Relaxed structures from a DFT study of randomly placed Pt vacancies in PtSi (Pnma); 6.0 per 100 lattice sites, or 12% of the Pt sites

They can include metastable forms, forms that only their symmetry keeps from distorting, and reference structures, such as a clean host or a free molecule. Many lattices were held, and may come from another functional. Learned potentials proposed many of the starting structures, and made any amorphous part.

A periodic cell (88 Pt and 100 Si atoms), relaxed in PBEsol with the lattice free:
188
Lattice="5.4548 3.5176 -11.8779 10.9513 7.0661 5.9681 5.4821 -14.1377 -0.0066" pbc="T T T"
Si 6.927 -0.821 -11.267
Pt 11.026 -9.924 -10.73
Pt 10.948 -6.302 -10.742
Pt 8.218 -6.161 -10.087
Pt 8.114 -2.659 -10.072
Pt 8.117 0.929 -10.05
Si 10.044 -8.081 -9.41
Si 9.892 -0.915 -9.407
Si 4.599 2.373 -9.428
Si 9.897 2.659 -9.384
Si 9.884 6.123 -9.421
Si 9.784 -4.444 -9.299
Si 12.142 -9.779 -8.587
Si 6.231 -2.581 -8.64
Si 6.338 1.012 -8.499
Si 11.888 -6.286 -8.41
Si 11.852 -2.671 -8.404
Si 11.9 0.921 -8.4
Si 11.886 4.427 -8.41
Pt 13.666 -8.033 -7.798
Pt 8.234 -7.873 -7.788
Pt 13.658 2.62 -7.783
Pt 13.627 -4.464 -7.712
Pt 8.203 -1.091 -7.714
Pt 13.673 -0.926 -7.749
Pt 8.199 2.623 -7.74
Pt 13.748 6.132 -7.653
Pt 10.965 -8.071 -7.051
Pt 10.845 -4.445 -7.102
Pt 16.433 -4.403 -7.071
Pt 5.504 -0.784 -7.129
Pt 10.936 -0.849 -7.092
Pt 16.469 -0.8 -7.069
Pt 10.918 6.181 -7.062
Pt 10.946 2.668 -7.045
Pt 5.487 2.823 -6.96
Pt 16.372 2.927 -7.046
Si 9.138 -6.084 -6.466
Si 3.75 0.834 -6.471
Si 9.159 -9.71 -6.415
Si 14.641 -6.241 -6.401
Si 9.064 -2.886 -6.386
Si 14.649 -2.676 -6.411
Si 20.211 -2.715 -6.436
Si 9.12 0.802 -6.438
Si 14.66 0.907 -6.436
Si 14.847 7.889 -6.392
Si 9.057 4.382 -6.184
Si 14.729 4.442 -6.026
Si 7.297 -4.277 -5.581
Si 18.234 -0.887 -5.46
Si 12.735 -8.235 -5.375
Si 7.195 -7.948 -5.412
Si 12.693 -4.525 -5.402
Si 18.282 -4.506 -5.445
Si 12.703 -0.857 -5.422
Si 7.142 -0.825 -5.402
Si 18.145 2.715 -5.443
Si 12.864 2.893 -5.403
Si 12.73 6.034 -5.419
Si 7.273 2.868 -5.324
Pt 5.425 -6.221 -4.777
Pt 10.908 -6.19 -4.798
Pt 16.459 -6.154 -4.799
Pt 10.796 -2.634 -4.78
Pt 16.43 -2.606 -4.801
Pt 10.917 0.827 -4.807
Pt 16.42 1.072 -4.795
Pt 5.621 -2.62 -4.746
Pt 5.42 0.957 -4.736
Pt 10.994 4.376 -4.741
Pt 10.957 -9.754 -4.621
Pt 13.838 7.795 -4.159
Pt 8.166 -9.767 -4.092
Pt 13.676 -6.433 -4.076
Pt 8.147 -6.072 -4.108
Pt 13.633 -2.696 -4.111
Pt 19.198 -2.66 -4.116
Pt 2.723 0.822 -4.075
Pt 8.167 1.02 -4.083
Pt 13.674 0.967 -4.113
Si 15.343 5.731 -4.002
Si 15.356 2.931 -3.584
Si 9.898 -4.395 -3.468
Si 15.447 -4.429 -3.482
Si 9.837 -0.88 -3.488
Si 15.478 -0.791 -3.478
Si 9.96 6.1 -3.457
Si 9.95 -7.945 -3.418
Si 4.526 -4.379 -3.434
Si 9.886 2.627 -3.436
Si 4.368 -0.859 -3.321
Si 4.219 2.615 -3.263
Si 6.696 -2.578 -2.568
Si 12.079 4.419 -2.591
Si 11.907 -6.205 -2.491
Si 17.471 -6.217 -2.535
Si 11.886 -2.676 -2.49
Si 17.438 -2.631 -2.489
Si 11.873 0.861 -2.525
Si 11.925 -9.747 -2.425
Si 6.428 -6.218 -2.441
Si 6.374 0.927 -2.436
Si 17.442 0.977 -2.445
Si 6.764 -13.21 -2.183
Si 6.673 -10.061 -2.124
Pt 13.781 6.046 -1.935
Pt 13.701 -8.25 -1.793
Pt 8.222 -8.05 -1.785
Pt 13.692 -4.516 -1.843
Pt 19.209 -4.475 -1.848
Pt 8.188 -4.395 -1.796
Pt 2.704 -4.306 -1.775
Pt 13.687 -0.879 -1.839
Pt 8.162 -0.66 -1.774
Pt 13.707 2.676 -1.817
Pt 16.453 -4.406 -1.194
Pt 10.939 -0.936 -1.164
Pt 16.435 -0.873 -1.155
Pt 10.943 2.664 -1.227
Pt 10.992 6.216 -1.196
Pt 5.484 -8.069 -1.139
Pt 10.967 -7.881 -1.102
Pt 5.465 -4.395 -1.142
Pt 10.944 -4.437 -1.127
Pt 5.378 -0.947 -1.141
Pt 5.358 2.649 -1.136
Pt 16.467 2.69 -1.134
Si 9.006 -10.004 -0.491
Si 14.68 -6.293 -0.498
Si 9.155 -6.231 -0.454
Si 3.664 -6.125 -0.478
Si 14.658 -2.683 -0.49
Si 9.138 -2.57 -0.519
Si 3.653 -2.516 -0.489
Si 14.675 0.892 -0.484
Si 9.112 1.173 -0.503
Si 9.119 4.103 -0.529
Si 14.749 4.432 -0.463
Si 3.504 0.868 -0.349
Si 7.05 -11.586 -0.094
Si 7.288 2.641 0.338
Si 1.866 -0.79 0.355
Si 7.23 -8.005 0.538
Si 12.75 -7.997 0.528
Si 18.202 -4.455 0.491
Si 7.216 -4.445 0.505
Si 12.745 -4.43 0.513
Si 7.227 -0.829 0.522
Si 12.688 -0.849 0.517
Si 12.719 2.671 0.478
Si 12.716 6.181 0.452
Pt 16.442 -6.125 1.135
Pt 16.403 -2.714 1.131
Pt 10.932 -2.649 1.141
Pt 10.921 0.92 1.086
Pt 10.95 4.415 1.066
Pt 10.938 -9.72 1.151
Pt 5.443 -6.248 1.154
Pt 10.956 -6.189 1.185
Pt 5.458 -2.664 1.173
Pt 5.368 0.867 1.164
Pt 8.211 -9.783 1.838
Pt 13.725 -6.209 1.836
Pt 8.198 -2.672 1.814
Pt 13.687 -2.63 1.843
Pt 13.732 4.461 1.829
Pt 8.199 -6.207 1.875
Pt 8.196 0.918 1.888
Pt 13.651 0.927 1.884
Pt 8.23 4.376 1.885
Si 9.95 -7.993 2.504
Si 9.994 -4.41 2.508
Si 15.499 -0.964 2.527
Si 9.986 -0.815 2.485
Si 10.056 6.191 2.467
Si 10.11 2.686 2.709
Si 15.839 -4.442 2.814
Si 11.943 -9.752 3.478
Si 11.976 -6.15 3.488
Si 11.914 -2.514 3.491
Si 11.907 4.288 3.514
Si 11.866 1.201 3.564
Pt 13.729 -7.986 4.119
Pt 13.87 -4.455 4.121
Pt 13.685 -0.87 4.137
Pt 11.008 6.103 4.757
Si 14.687 -2.662 5.451

A periodic cell (88 Pt and 100 Si atoms), relaxed in PBEsol with the lattice free:
188
Lattice="-5.4568 3.5272 11.9551 10.9511 -7.0185 5.9847 10.9594 10.5635 0.0273" pbc="T T T"
Si 7.306 5.939 0.57
Pt 10.965 7.918 1.138
Pt 5.545 4.246 1.283
Pt 2.747 0.962 1.847
Pt 8.224 7.849 1.794
Pt 13.715 7.939 1.856
Si 4.584 -1.149 2.458
Si 4.538 6.12 2.541
Si 9.986 6.159 2.516
Si 4.636 2.41 2.611
Si 9.899 2.666 2.553
Si 10.163 9.674 2.754
Si 6.369 -2.631 3.304
Si 6.801 4.42 3.385
Si 0.961 0.712 3.505
Si 6.395 1.056 3.528
Si 11.928 4.444 3.539
Si 6.459 7.915 3.496
Si 11.882 8.113 3.561
Pt 8.181 -1 4.016
Pt 13.707 2.659 4.104
Pt 8.241 6.259 4.113
Pt 8.273 9.697 4.095
Pt 2.72 -0.869 4.164
Pt 8.134 2.578 4.236
Pt 2.864 2.697 4.174
Pt 13.706 6.175 4.162
Pt 0.046 2.55 4.779
Pt 10.933 2.697 4.845
Pt 5.542 6.045 4.839
Pt 10.956 6.291 4.84
Pt 5.485 -0.765 4.855
Pt 10.951 -0.81 4.881
Pt 16.437 2.619 4.902
Pt 16.452 6.143 4.854
Si 9.17 -2.601 5.505
Si 3.793 0.905 5.512
Si 3.828 4.392 5.5
Si 14.684 4.392 5.483
Si 20.134 4.409 5.514
Si 14.667 7.948 5.53
Si 9.249 11.412 5.459
Si 9.04 4.421 5.561
Si 9.028 0.772 5.663
Si 14.552 0.898 5.731
Si 9.08 8 5.703
Si 1.608 -0.857 6.374
Si 7.249 -4.303 6.479
Si 12.737 -4.314 6.507
Si 7.283 -0.652 6.485
Si 12.736 2.428 6.51
Si 1.816 2.645 6.454
Si 18.21 2.642 6.499
Si 7.228 2.659 6.519
Si 12.708 6.135 6.511
Si 1.769 6.167 6.486
Si 7.326 9.492 6.523
Si 12.729 -0.618 6.554
Si 7.383 6.083 6.557
Pt 10.959 -6.161 7.086
Pt 5.474 -2.664 7.057
Pt 0.022 0.889 7.112
Pt 0.032 4.382 7.072
Pt 10.939 -2.619 7.154
Pt 16.391 0.876 7.221
Pt 10.88 0.955 7.212
Pt 5.585 4.401 7.207
Pt 10.805 4.43 7.158
Pt 16.422 4.419 7.195
Pt 5.612 7.87 7.18
Pt 10.907 7.898 7.196
Pt 5.552 0.89 7.289
Pt 8.186 -2.465 7.846
Pt 13.695 -2.444 7.815
Pt 2.755 0.866 7.819
Pt 13.622 4.249 7.774
Pt 19.168 4.474 7.809
Pt 2.784 7.93 7.818
Pt 13.679 7.96 7.811
Pt 8.228 11.337 7.809
Si 9.241 2.684 7.919
Pt 2.769 4.422 7.862
Si 9.386 6.155 8.025
Si 9.958 9.659 8.448
Si 9.987 -4.383 8.468
Si 9.934 -0.797 8.51
Si 15.404 2.618 8.48
Si 4.553 2.66 8.53
Si 15.46 6.201 8.501
Si 4.551 9.668 8.46
Si 4.588 -0.944 8.638
Si 4.553 6.172 8.551
Si -0.816 2.663 8.709
Si 6.843 1.01 9.36
Si 11.983 0.992 9.37
Si 6.601 4.42 9.392
Si 11.754 4.451 9.393
Si 6.71 7.846 9.362
Si 11.934 -2.58 9.484
Si 6.355 -2.33 9.515
Si 0.972 1.068 9.519
Si 0.955 4.174 9.533
Si 17.403 4.48 9.511
Si 0.983 7.892 9.52
Si 11.886 7.946 9.47
Si 6.449 11.394 9.455
Pt 13.648 6.092 10.012
Pt 2.746 9.796 10.007
Pt 8.216 -4.346 10.109
Pt 2.777 -0.926 10.148
Pt -2.685 2.564 10.146
Pt 13.699 2.58 10.135
Pt 8.31 2.846 10.107
Pt 8.283 6.065 10.141
Pt 8.228 9.649 10.136
Pt 8.158 -0.83 10.202
Pt 13.71 -0.793 10.153
Pt 2.748 2.651 10.184
Pt 2.779 6.268 10.178
Pt 10.956 -0.755 10.815
Pt 5.541 2.563 10.797
Pt 16.467 2.68 10.85
Pt 0.027 5.964 10.825
Pt 5.521 6.166 10.826
Pt 16.431 6.35 10.829
Pt 5.486 9.56 10.788
Pt 10.946 9.863 10.818
Pt 5.488 13.179 10.794
Pt 11.016 2.748 10.887
Pt 10.995 6.196 10.91
Si 3.825 0.811 11.421
Si 9.205 -2.615 11.494
Si 14.723 0.898 11.522
Si 9.231 0.997 11.454
Si -1.737 4.312 11.459
Si 3.75 4.426 11.499
Si 14.657 4.45 11.452
Si 9.244 7.901 11.469
Si 3.736 11.426 11.459
Si 14.573 7.882 11.647
Si 9.31 11.452 11.58
Si 9.452 4.446 11.661
Si 3.609 8.039 11.665
Si 7.286 -4.4 12.441
Si 1.711 -0.946 12.435
Si 7.084 -0.863 12.36
Si 1.806 2.597 12.443
Si -3.701 2.668 12.435
Si 7.321 2.663 12.448
Si 7.246 9.706 12.444
Si 12.72 2.748 12.515
Si 1.754 6.192 12.486
Si 7.291 6.17 12.464
Si 12.789 6.466 12.487
Pt 0.01 4.009 12.974
Pt 5.468 -2.595 13.145
Pt 5.518 0.929 13.148
Pt 5.526 4.404 13.142
Pt 16.434 4.458 13.117
Pt 10.976 1.036 13.182
Pt 5.428 7.9 13.183
Pt 10.989 8.016 13.212
Pt 2.726 0.741 13.702
Pt 13.632 4.609 13.729
Pt 8.245 -2.627 13.812
Pt 8.228 0.814 13.782
Pt 8.309 4.421 13.805
Pt 2.757 4.498 13.819
Pt 8.206 7.966 13.79
Si 4.493 -0.881 14.429
Si 10.024 -0.847 14.444
Si 15.423 6.227 14.444
Si 4.505 2.67 14.478
Si 10.083 2.872 14.475
Si 10.058 6.077 14.453
Si 10.034 9.874 14.462
Si 11.823 4.411 15.266
Si 6.466 -2.616 15.432
Si 12.056 7.933 15.406
Si 6.495 0.952 15.468
Si 6.467 4.455 15.454
Pt 2.754 -0.892 16.091
Pt 8.244 -0.862 16.127
Pt 8.283 2.659 16.083
Pt 13.688 6.222 16.094
Pt 5.499 -0.824 16.782
Pt 11.01 2.625 16.916
Si 9.264 0.906 17.482

A periodic cell (88 Pt and 100 Si atoms), relaxed in PBEsol with the lattice free:
188
Lattice="-10.9705 -3.5476 -5.9489 -5.4652 7.0535 11.8843 0.0185 14.1581 -5.9646" pbc="T T T"
Pt -8.272 11.416 -9.954
Si -10.01 4.458 -8.451
Si -10.065 8.113 -8.413
Si -10.063 11.24 -8.386
Pt -8.189 6.122 -7.79
Pt -8.276 9.635 -7.711
Pt -10.996 2.709 -7.115
Pt -10.966 6.301 -7.12
Pt -5.484 9.813 -7.147
Pt -10.908 13.114 -7.13
Si -7.256 4.348 -6.468
Si -7.217 11.485 -6.496
Si -7.2 7.894 -6.416
Si -12.682 11.446 -6.446
Si -9.134 -0.982 -5.561
Si -3.887 13.238 -5.583
Si -9.196 6.199 -5.479
Si -9.336 9.655 -5.539
Si -9.143 13.237 -5.475
Si -9.202 2.655 -5.439
Si -3.774 9.64 -5.434
Pt -10.996 -2.639 -4.883
Pt -5.491 4.252 -4.901
Pt -10.951 0.921 -4.802
Pt -10.99 4.482 -4.815
Pt -10.987 7.943 -4.77
Pt -5.348 7.892 -4.786
Pt -10.916 11.434 -4.806
Pt -5.49 11.51 -4.827
Pt -0.036 11.55 -4.839
Pt -8.147 0.821 -4.158
Pt -2.774 11.424 -4.156
Pt -8.216 4.475 -4.113
Pt -8.183 7.965 -4.132
Pt -8.189 11.397 -4.149
Pt -13.681 11.471 -4.074
Pt -8.193 15.028 -4.106
Pt -2.719 14.985 -4.139
Pt -13.654 15.052 -4.085
Si -6.404 2.476 -3.57
Si -11.934 -0.902 -3.487
Si -11.944 2.69 -3.468
Si -1.035 9.709 -3.537
Si -6.459 13.248 -3.491
Si -11.915 9.686 -3.428
Si -6.591 9.659 -3.392
Si -11.892 13.225 -3.431
Si -6.327 -0.733 -3.295
Si -6.325 6.063 -3.343
Si -12.136 6.2 -3.345
Si -0.845 13.302 -3.269
Si -4.619 0.848 -2.644
Si -4.258 7.971 -2.636
Si -9.973 0.804 -2.494
Si -9.981 4.421 -2.495
Si -4.563 4.624 -2.469
Si -9.907 11.451 -2.473
Si -4.541 11.473 -2.483
Si -9.942 15.009 -2.465
Si -4.47 15.067 -2.505
Si -9.917 7.961 -2.445
Pt -8.172 2.678 -1.863
Pt -8.13 -0.864 -1.795
Pt -2.725 2.666 -1.834
Pt -2.824 6.216 -1.783
Pt -8.143 6.268 -1.789
Pt -13.661 9.615 -1.796
Pt -2.728 9.739 -1.829
Pt -8.173 13.101 -1.814
Pt -2.692 13.242 -1.804
Pt -13.684 13.251 -1.805
Pt -10.927 2.579 -1.163
Pt -5.431 2.684 -1.165
Pt -11.027 6.146 -1.182
Pt -5.51 9.64 -1.249
Pt -10.843 9.729 -1.162
Pt -5.453 13.313 -1.17
Pt -10.933 16.788 -1.164
Pt -5.455 16.839 -1.158
Pt -10.919 13.263 -1.113
Si -7.151 4.481 -0.552
Si -12.888 7.673 -0.563
Si -7.263 8.134 -0.56
Si -7.268 15.027 -0.554
Si -12.706 0.895 -0.488
Si -7.182 0.901 -0.52
Si -1.823 0.858 -0.505
Si -1.785 4.447 -0.476
Si -12.771 4.566 -0.523
Si -1.818 7.989 -0.454
Si -12.696 11.418 -0.491
Si -1.747 11.521 -0.458
Si -12.729 15.078 -0.509
Si -7.099 11.36 -0.337
Si -8.934 9.825 0.267
Si -3.915 6.261 0.403
Si -9.14 2.664 0.46
Si -3.698 2.663 0.502
Si -9.138 6.274 0.492
Si -14.645 9.627 0.498
Si -3.785 9.744 0.494
Si -9.09 13.009 0.531
Si -14.69 13.213 0.501
Si -3.721 13.267 0.512
Si -9.191 16.735 0.529
Si -14.671 16.79 0.481
Si -3.664 16.797 0.492
Pt -10.943 0.829 1.143
Pt -5.461 0.875 1.127
Pt -10.953 4.385 1.114
Pt -5.456 4.477 1.144
Pt -10.974 7.88 1.068
Pt -5.485 8.028 1.095
Pt -5.461 15.044 1.092
Pt -10.952 15.069 1.137
Pt -10.807 11.443 1.152
Si -6.565 12.839 1.522
Pt -8.192 4.458 1.811
Pt -2.729 4.478 1.844
Pt -13.713 4.587 1.801
Pt -13.665 11.42 1.823
Pt -2.872 11.483 1.831
Pt -8.179 14.806 1.777
Pt -13.716 14.965 1.835
Pt -13.664 7.823 1.882
Pt -2.788 8.004 1.894
Pt -8.173 8.102 1.862
Pt -8.222 18.468 1.862
Si -11.932 9.636 2.436
Si -11.882 13.217 2.442
Si -11.925 16.843 2.439
Si -11.949 2.673 2.469
Si -6.452 2.675 2.487
Si -6.409 6.297 2.47
Si -6.453 16.752 2.479
Si -12.025 6.182 2.558
Si -6.123 9.611 2.933
Si -5.005 11.707 2.919
Si -9.994 4.42 3.428
Si -9.954 7.956 3.37
Si -9.828 11.43 3.392
Si -4.582 14.928 3.442
Si -9.937 14.961 3.446
Si -15.443 4.472 3.465
Si -4.505 4.491 3.486
Si -15.439 7.917 3.456
Si -4.47 18.564 3.459
Si -10.019 18.688 3.484
Si -4.303 8.305 3.848
Pt -8.231 2.691 4.12
Pt -2.711 2.675 4.137
Pt -8.212 6.192 4.121
Pt -13.676 2.84 4.152
Pt -2.72 6.259 4.155
Pt -13.676 9.539 4.163
Pt -8.126 9.855 4.168
Pt -8.163 16.507 4.166
Pt -10.993 6.217 4.737
Pt -10.901 9.627 4.738
Pt -10.854 13.167 4.729
Pt -5.478 20.323 4.742
Pt -16.398 6.208 4.766
Pt -5.458 6.306 4.799
Pt -5.428 13.15 4.803
Pt -5.447 16.797 4.778
Si -12.81 4.72 5.436
Si -7.207 8.016 5.417
Si -7.166 11.605 5.395
Si -7.243 14.656 5.413
Si -7.282 18.496 5.401
Si -7.245 4.447 5.493
Si -12.51 7.909 5.577
Si -3.807 9.709 5.964
Si -9.083 13.379 6.283
Si -9.198 6.174 6.44
Si -3.693 6.228 6.489
Si -9.181 9.723 6.463
Pt -5.399 11.372 7.047
Pt -5.46 4.435 7.093
Pt -11.018 4.571 7.073
Pt -5.475 7.989 7.097
Pt -5.543 15 7.075
Pt -8.219 11.63 7.733
Pt -8.258 7.928 7.751
Si -6.464 6.189 8.431
Si -6.463 9.742 8.414
Si -6.451 13.23 8.401
Pt -8.334 6.152 10.07
